Relaxed point defects in Sc4HfN5 (Immm)

Each is one defect in a periodic cell, named by the atoms that it adds and removes. Nearby atoms may have rearranged, and its site needn't be the most stable one. Unless it was free, the lattice is the bulk crystal's, which may come from another functional.

One interstitial Fe atom (FeHf7N35Sc28, net moment 1.1 μB), relaxed in r2SCAN with the lattice free:
71
Lattice="-3.195 -9.0347 0.0452 -4.7929 2.2187 8.0341 -4.7928 2.2989 -8.0566" pbc="T T T"
N -6.375 -2.218 -6.468
Sc -6.371 -4.484 -6.379
Sc -6.362 0.046 -6.391
N -7.888 -4.471 -4.916
Sc -7.911 -2.135 -4.862
Sc -4.78 -2.242 -4.781
N -4.779 0.016 -4.804
Sc -7.98 -6.751 -4.734
Sc -9.57 -4.095 -3.771
N -9.576 -2.093 -3.254
N -6.376 -6.775 -3.168
Sc -6.397 -4.518 -3.214
N -6.389 -2.262 -3.199
N -3.189 -2.253 -3.192
Sc -6.377 0.009 -3.21
Sc -3.178 -0.008 -3.227
N -6.38 2.153 -3.183
Fe -9.583 -5.211 -2.194
Sc -4.763 -6.787 -1.614
Sc -8.001 -2.278 -1.63
Sc -4.795 -2.261 -1.626
N -1.59 -0.008 -1.552
Sc -8.047 2.177 -1.569
Sc -4.709 2.176 -1.581
N -4.778 -4.519 -1.544
N -7.985 -0.034 -1.536
N -4.775 -0.036 -1.535
N -11.243 -4.562 -1.434
N -7.916 -4.564 -1.441
N -6.357 -6.804 0.037
N -3.183 -6.776 0.011
Hf -6.387 -4.511 0.013
Hf -3.181 -4.512 0.012
N -9.573 -2.28 0.019
N -6.383 -2.268 0.017
N -3.183 -2.265 0.017
Hf -9.589 -0.017 0.017
Hf -6.392 -0.023 0.031
Hf -3.179 -0.034 0.019
N -9.598 2.232 0.025
Hf -9.563 4.495 -0.011
Hf -9.58 -4.512 0.145
N -6.396 2.185 0.087
Sc -4.78 -6.783 1.541
N -11.19 -4.541 1.641
N -7.977 -4.516 1.625
N -4.772 -4.515 1.58
N -7.988 -0.025 1.591
N -4.776 -0.029 1.582
N -1.592 -0.006 1.588
Sc -4.805 2.223 1.64
Sc -7.988 -2.251 1.669
Sc -4.778 -2.259 1.653
Sc -7.98 2.227 1.671
N -6.462 -6.766 3.145
Sc -6.444 -4.442 3.198
N -6.394 -2.257 3.227
N -3.177 -2.255 3.225
N -6.386 2.231 3.247
Sc -9.584 -4.542 3.294
N -9.575 -2.278 3.251
Sc -6.382 -0.025 3.255
Sc -3.175 -0.01 3.277
Sc -7.987 -2.282 4.834
Sc -4.789 -2.268 4.828
N -4.788 -0.02 4.844
Sc -4.762 2.21 4.801
N -7.969 -4.549 4.854
Sc -6.365 -4.579 6.427
Sc -6.393 -0.041 6.414
N -6.385 -2.298 6.498
